Relaxed structures from a DFT study of an N dangling bond (backed by two Si) near the interface of Si3N4 on Si(001)

They can include metastable forms and reference structures, such as a clean host or a free molecule. Learned potentials proposed many of the starting structures, and made any amorphous part.

A reaction's end (H17N72Si163, net moment 1 μB), relaxed in HSE06:
252
Lattice="11.5491 0 0 0 11.5491 0 0.5542 0.4135 28.1478" pbc="T T T"
N 6.866 3.524 0.036
Si 6.555 8.936 0.033
N 11.409 5.006 0.107
N 6.541 10.623 0.125
H 0.092 5.977 0.264
N 4.042 3.94 0.469
N 4.156 0.222 0.581
Si 9.707 0.437 0.808
Si 9.925 4.539 0.978
Si 9.71 8.459 0.97
Si 2.487 3.465 1.148
Si 5.643 3.796 1.215
Si 2.553 11.524 1.25
Si 2.821 7.723 1.351
Si 5.641 11.404 1.416
Si 5.214 7.826 1.558
Si 9.965 2.354 2.218
Si 2.127 5.659 2.35
Si 9.767 6.376 2.372
Si 5.888 5.8 2.514
Si 9.631 10.192 2.489
Si 5.99 1.911 2.578
Si 2.171 9.64 2.59
Si 2.271 1.811 2.713
Si 5.717 9.671 2.937
Si 8.035 2.155 3.727
Si 0.182 6.049 3.701
Si 0.199 2.144 3.791
Si 7.875 6.045 3.776
Si 0.102 9.879 3.772
Si 3.967 5.768 3.89
Si 7.825 9.845 3.96
Si 4.149 1.93 4.062
Si 3.844 9.734 4.232
Si 0.179 4.105 5.112
Si 7.929 4.074 5.12
Si 0.167 7.921 5.142
Si 0.164 0.221 5.197
Si 7.894 0.267 5.23
Si 7.854 7.881 5.245
Si 4.047 3.927 5.307
Si 3.95 7.695 5.321
Si 4.006 0.123 5.501
Si 9.826 4.056 6.52
Si 9.809 0.177 6.604
Si 2.06 4.029 6.565
Si 6.021 4.03 6.564
Si 2.021 7.843 6.614
Si 5.931 7.836 6.602
Si 9.81 7.856 6.555
Si 2.011 0.201 6.692
Si 6.014 0.185 6.69
Si 9.81 2.149 7.919
Si 9.812 5.947 7.939
Si 5.977 2.147 7.984
Si 2.036 2.153 7.988
Si 2.051 5.93 7.961
Si 5.968 5.93 7.962
Si 2.066 9.765 7.975
Si 5.972 9.753 7.976
Si 9.805 9.766 7.953
Si 4.006 2.154 9.296
Si 7.909 2.151 9.319
Si 7.887 5.948 9.315
Si 11.71 5.932 9.34
Si 4.007 5.956 9.285
Si 7.884 9.738 9.342
Si 4.018 9.773 9.306
Si 11.684 2.151 9.352
Si 11.715 9.743 9.353
Si 4.015 0.184 10.594
Si 7.89 0.183 10.603
Si 11.714 0.174 10.626
Si 3.997 4.071 10.68
Si 7.88 4.067 10.717
Si 11.714 4.061 10.744
Si 4.013 7.845 10.698
Si 7.871 7.818 10.742
Si 11.725 7.817 10.749
Si 5.948 0.222 11.921
Si 2.102 0.204 11.956
Si 5.913 4.087 12.042
Si 9.796 11.672 11.967
Si 2.11 4.08 12.096
Si 9.796 4.074 12.093
Si 2.118 7.83 12.121
Si 5.916 7.827 12.1
Si 9.794 7.785 12.11
Si 5.88 2.127 13.309
Si 9.805 2.06 13.266
Si 2.072 9.856 13.329
Si 5.976 9.87 13.275
Si 2.145 2.103 13.35
Si 9.794 9.76 13.356
Si 2.139 5.931 13.6
Si 5.881 5.913 13.56
Si 9.8 5.919 13.595
Si 7.851 2.023 14.524
Si 11.727 2.026 14.59
Si 4.046 10.021 14.569
Si 7.859 9.74 14.678
Si 11.707 9.781 14.712
Si 4.025 2.192 14.786
Si 7.81 5.846 14.922
Si 11.761 5.927 14.986
Si 4.026 5.922 15.112
Si 7.846 11.725 15.918
Si 4.12 8.219 15.969
Si 11.645 11.729 16.016
Si 4.017 0.279 16.122
Si 7.867 3.739 16.078
Si 11.719 3.792 16.095
Si 7.773 7.87 16.147
Si 11.841 7.982 16.244
Si 3.998 3.805 16.566
H 9.617 9.807 17.118
Si 9.683 0.678 17.27
Si 9.799 3.149 17.28
Si 9.745 8.318 17.302
Si 2.359 8.684 17.392
Si 6.031 11.705 17.388
Si 1.997 11.793 17.393
Si 5.905 8.533 17.462
Si 6.172 3.213 17.645
Si 1.815 3.313 17.726
N 6.084 10.134 18.17
N 2.115 10.249 18.247
N 1.645 1.65 18.467
N 6.278 1.553 18.459
N 2.772 7.439 18.545
N 5.649 7.379 18.734
H 6.373 6.67 18.797
N 9.81 3.995 18.866
N 6.651 4.335 18.94
N 1.343 4.53 18.933
H 11.588 7.199 18.887
H 6.819 10.097 18.884
N 4.021 5.101 19.432
Si 4.177 6.835 19.406
N 11.146 9.89 19.421
Si 9.948 11.158 19.38
Si 1.36 7.34 19.534
Si 9.838 8.722 19.61
Si 8.231 4.072 19.663
Si 11.338 4.247 19.75
Si 1.256 10.154 19.78
Si 0.8 1.373 20.032
N 8.774 10.086 20.115
N 10.694 0.891 20.156
Si 6.418 1.699 20.218
Si 5.373 4.303 20.187
Si 2.474 4.897 20.258
H 10.077 1.651 20.415
N 1.641 8.737 20.546
N 7.823 2.636 20.611
N 0.526 2.931 20.649
N 5.106 2.709 20.706
N 1.748 6.337 20.812
N 1.617 11.542 20.78
H 4.005 10.241 20.899
N 9.319 7.777 20.991
N 8.401 5.063 21.074
H 6.167 8.671 21.07
N 4.16 7.173 21.181
N 10.957 5.066 21.26
N 5.999 0.573 21.509
Si 2.582 7.724 21.525
H 6.529 5.791 21.594
Si 8.386 9.242 21.596
N 5.788 5.106 21.659
Si 9.607 6.158 21.679
N 6.659 9.247 21.749
N 3.1 4.38 21.807
N 3.999 10.409 21.904
Si 11.259 3.485 22.031
Si 8.311 3.603 21.982
Si 4.888 1.795 22.16
Si 4.29 5.703 22.205
Si 2.644 11.48 22.219
Si 5.714 10.588 22.3
N 3.174 1.576 22.366
N 9.79 2.781 22.354
H 11.611 8.726 22.462
Si 2.512 3.113 22.826
N 11.322 7.955 23.049
N 2.418 8.071 23.114
N 0.832 3.063 23.208
N 9.028 9.57 23.223
N 9.288 6.427 23.416
N 8.015 3.807 23.693
N 5.44 2.028 23.822
Si 9.837 8.088 23.829
N 2.053 10.827 23.785
N 8.22 0.952 23.869
Si 9.124 2.406 23.874
N 4.226 5.939 23.913
Si 1.116 7.416 23.935
N 10.857 11.66 23.9
N 6.064 10.824 24.013
N 1.371 5.778 24.102
H 4.426 7.934 24.25
Si 9.223 11.093 24.187
Si 2.659 9.248 24.31
N 3.082 3.518 24.374
Si 6.589 0.884 24.457
H 0.612 5.264 24.538
Si 8.401 5.319 24.474
Si 2.839 5.192 24.747
N 4.294 8.837 24.694
Si 12.013 2.75 24.827
Si 0.814 11.549 24.798
N 7.048 6.28 24.893
N 10.303 2.487 25.045
Si 5.496 5.63 25.019
Si 4.464 2.784 25.072
N 1.407 8.424 25.322
Si 5.559 9.771 25.292
N 1.306 1.49 25.54
N 10.106 8.409 25.552
N 5.23 4.131 25.791
N 11.947 4.074 25.906
N 8.779 10.828 25.858
N 9.121 4.857 26.003
N 6.574 1.008 26.199
Si 10.31 3.69 26.245
N 11.955 10.697 26.171
N 3.927 1.722 26.322
N 6.982 8.826 26.285
Si 11.675 9.031 26.268
Si 6.774 7.06 26.444
Si 8.82 9.221 26.357
N 2.816 5.328 26.489
N 4.756 10.573 26.532
N 5.196 6.507 26.565
Si 5.04 0.627 27.01
Si 2.314 1.714 26.955
H 4.037 10.033 26.993
Si 7.992 11.924 27.04
Si 4.442 5.054 27.071
Si 1.42 4.564 27.162
H 10.246 3.21 27.625
Si 8.59 5.066 27.672
N 7.803 6.569 27.683
Si 12.01 11.062 27.845
N 9.033 1.302 27.909
N 2.068 3.179 27.945
N 11.598 9.238 28.034
N 2.037 11.89 28.018
H 7.754 2.969 28.131
H 8.391 7.301 28.067
H 2.996 8.322 28.069
N 8.838 8.99 28.064
